Relaxed surfaces of RbS6Sc4 (P21/m)

Miller indices refer to the conventional cell with roughly a = 6.4 Å, b = 7.4 Å, c = 11.3 Å, beta = 78.7°. A slab's termination, or an adsorbate's site, needn't be the most stable one. Unless it was free, the lattice is the bulk crystal's, which may come from another functional.

A (001) slab (2 Rb, 12 S and 8 Sc atoms), relaxed in r2SCAN:
22
Lattice="6.429 0 0 0 7.4238 0 0 0 26.9066" pbc="T T F"
Rb 1.108 1.856 8.262
S 3.265 1.856 10.511
S 0.025 3.717 10.511
S 3.236 5.568 10.494
S 0.025 7.419 10.511
Sc 2.182 3.732 11.827
Sc 5.363 5.568 11.817
Sc 2.182 7.404 11.827
Sc 5.393 1.856 11.855
S 4.317 0 13.453
S 1.116 1.856 13.455
S 4.317 3.712 13.453
S 1.088 5.568 13.451
Sc 0.023 0.02 15.079
Sc 3.27 1.856 15.09
Sc 0.023 3.692 15.079
Sc 3.241 5.568 15.052
S 2.179 0.005 16.395
S 5.397 1.856 16.413
S 2.179 3.707 16.395
S 5.369 5.568 16.395
Rb 1.097 5.568 18.645

A (001) slab with Rb2 beyond the crystal's formula (6 Rb, 24 S and 16 Sc atoms), relaxed in r2SCAN:
46
Lattice="7.4238 0 0 0 12.858 0 0 0 27.0715" pbc="T T F"
Rb 5.568 5.471 8.191
Rb 1.856 2.947 8.292
Rb 1.856 9.622 8.298
S 1.856 0.951 10.613
S 5.568 0.998 10.567
S 3.728 4.204 10.565
S 7.407 4.204 10.565
S 1.856 7.393 10.561
S 5.568 7.415 10.613
S 3.717 10.624 10.598
S 7.419 10.624 10.598
Sc 3.734 2.041 11.919
Sc 7.401 2.041 11.919
Sc 1.856 5.264 11.933
Sc 0.006 8.479 11.918
Sc 3.705 8.479 11.918
Sc 1.856 11.692 11.946
Sc 5.568 11.733 11.893
Sc 5.568 5.264 11.997
S 1.856 3.125 13.52
S 0.011 6.343 13.538
S 3.7 6.343 13.538
S 1.856 9.539 13.543
S 5.568 9.563 13.529
S 3.723 12.759 13.534
S 7.412 12.759 13.534
S 5.568 3.12 13.551
Sc 1.856 0.98 15.074
Sc 5.568 0.98 15.138
Sc 5.568 7.41 15.126
Sc 0.022 4.204 15.152
Sc 3.69 4.204 15.152
Sc 1.856 7.37 15.178
Sc 3.718 10.624 15.153
Sc 7.417 10.624 15.153
S 0.016 2.04 16.507
S 3.696 2.04 16.507
S 1.856 5.246 16.504
S 5.568 5.294 16.458
S 0.005 8.478 16.473
S 3.707 8.478 16.473
S 1.856 11.688 16.458
S 5.568 11.71 16.511
Rb 5.568 3.297 18.78
Rb 5.568 9.481 18.774
Rb 1.856 0.773 18.881

A (001) slab with S12Sc8 beyond the crystal's formula (6 Rb, 48 S and 32 Sc atoms), relaxed in r2SCAN:
86
Lattice="7.4238 0 0 0 12.858 0 0 0 37.9957" pbc="T T F"
Rb 1.856 11.76 8.144
S 1.856 3.164 10.503
S 5.568 3.171 10.499
S 0.001 6.402 10.5
S 3.711 6.402 10.5
S 1.856 9.623 10.52
S 5.568 9.634 10.512
S 3.713 12.826 10.518
S 7.423 12.826 10.518
Sc 3.714 4.252 11.743
Sc 7.422 4.252 11.743
Sc 1.856 1.056 11.825
Sc 5.568 1.059 11.805
Sc 1.856 7.45 11.766
Sc 5.568 7.47 11.751
Sc 3.728 10.682 11.825
Sc 7.408 10.682 11.825
S 3.718 2.117 13.45
S 7.417 2.117 13.45
S 1.856 5.324 13.439
S 5.568 5.324 13.444
S 3.715 8.536 13.447
S 7.421 8.536 13.447
S 1.856 11.76 13.462
S 5.568 11.762 13.466
Sc 1.856 3.172 15.042
Sc 5.568 3.179 15.079
Sc 0 6.404 15.079
Sc 3.712 6.404 15.079
Sc 1.856 9.613 15.05
Sc 5.568 9.616 15.085
Sc 0.002 12.832 15.089
Sc 3.71 12.832 15.089
S 1.856 1.045 16.393
S 5.568 1.055 16.4
S 0.01 4.255 16.4
S 3.702 4.255 16.4
S 1.856 7.465 16.38
S 5.568 7.474 16.39
S 0.009 10.676 16.412
S 3.703 10.676 16.412
Rb 1.856 3.027 19.042
Rb 5.568 5.422 18.954
Rb 1.856 9.438 19.039
Rb 5.568 11.869 18.956
S 1.856 0.975 21.606
S 5.568 0.984 21.616
S 3.722 4.194 21.596
S 7.414 4.194 21.596
S 1.856 7.394 21.596
S 5.568 7.404 21.603
S 3.721 10.631 21.584
S 7.415 10.631 21.584
Sc 0 2.045 22.916
Sc 3.712 2.045 22.916
Sc 1.856 5.27 22.917
Sc 3.714 8.475 22.907
Sc 7.421 8.475 22.907
Sc 1.856 11.691 22.911
Sc 5.568 11.694 22.946
Sc 5.568 5.277 22.953
S 0.006 6.332 24.546
S 3.705 6.332 24.546
S 1.856 9.545 24.53
S 5.568 9.547 24.533
S 0.003 12.771 24.549
S 3.709 12.771 24.549
S 1.856 3.125 24.552
S 5.568 3.125 24.557
Sc 1.856 0.979 26.245
Sc 5.568 0.999 26.23
Sc 1.856 7.39 26.191
Sc 5.568 7.393 26.171
Sc 0.016 10.625 26.17
Sc 3.696 10.625 26.17
Sc 0.002 4.197 26.252
Sc 3.71 4.197 26.252
S 3.713 2.047 27.496
S 7.423 2.047 27.496
S 1.856 5.278 27.497
S 5.568 5.285 27.493
S 0.001 8.481 27.478
S 3.711 8.481 27.478
S 1.856 11.673 27.483
S 5.568 11.684 27.475
Rb 5.568 9.547 29.852

A (001) slab with Rb2 beyond the crystal's formula (4 Rb, 12 S and 8 Sc atoms), relaxed in r2SCAN:
24
Lattice="6.429 0 0 0 7.4238 0 0 0 27.0715" pbc="T T F"
Rb 0.969 5.568 8.182
Rb 3.429 1.856 8.268
S 5.475 1.856 10.585
S 2.23 3.728 10.571
S 5.435 5.568 10.599
S 2.23 7.408 10.571
Sc 4.384 0 11.932
Sc 1.162 1.856 11.94
Sc 4.384 3.712 11.932
Sc 1.151 5.568 11.99
S 0.092 0 13.536
S 3.304 1.856 13.528
S 0.092 3.712 13.536
S 3.31 5.568 13.543
Sc 2.229 0 15.139
Sc 5.463 1.856 15.081
Sc 2.229 3.711 15.139
Sc 5.452 5.568 15.131
S 4.384 0.016 16.501
S 1.179 1.856 16.473
S 4.384 3.696 16.501
S 1.139 5.568 16.486
Rb 3.184 5.568 18.803
Rb 5.645 1.856 18.89
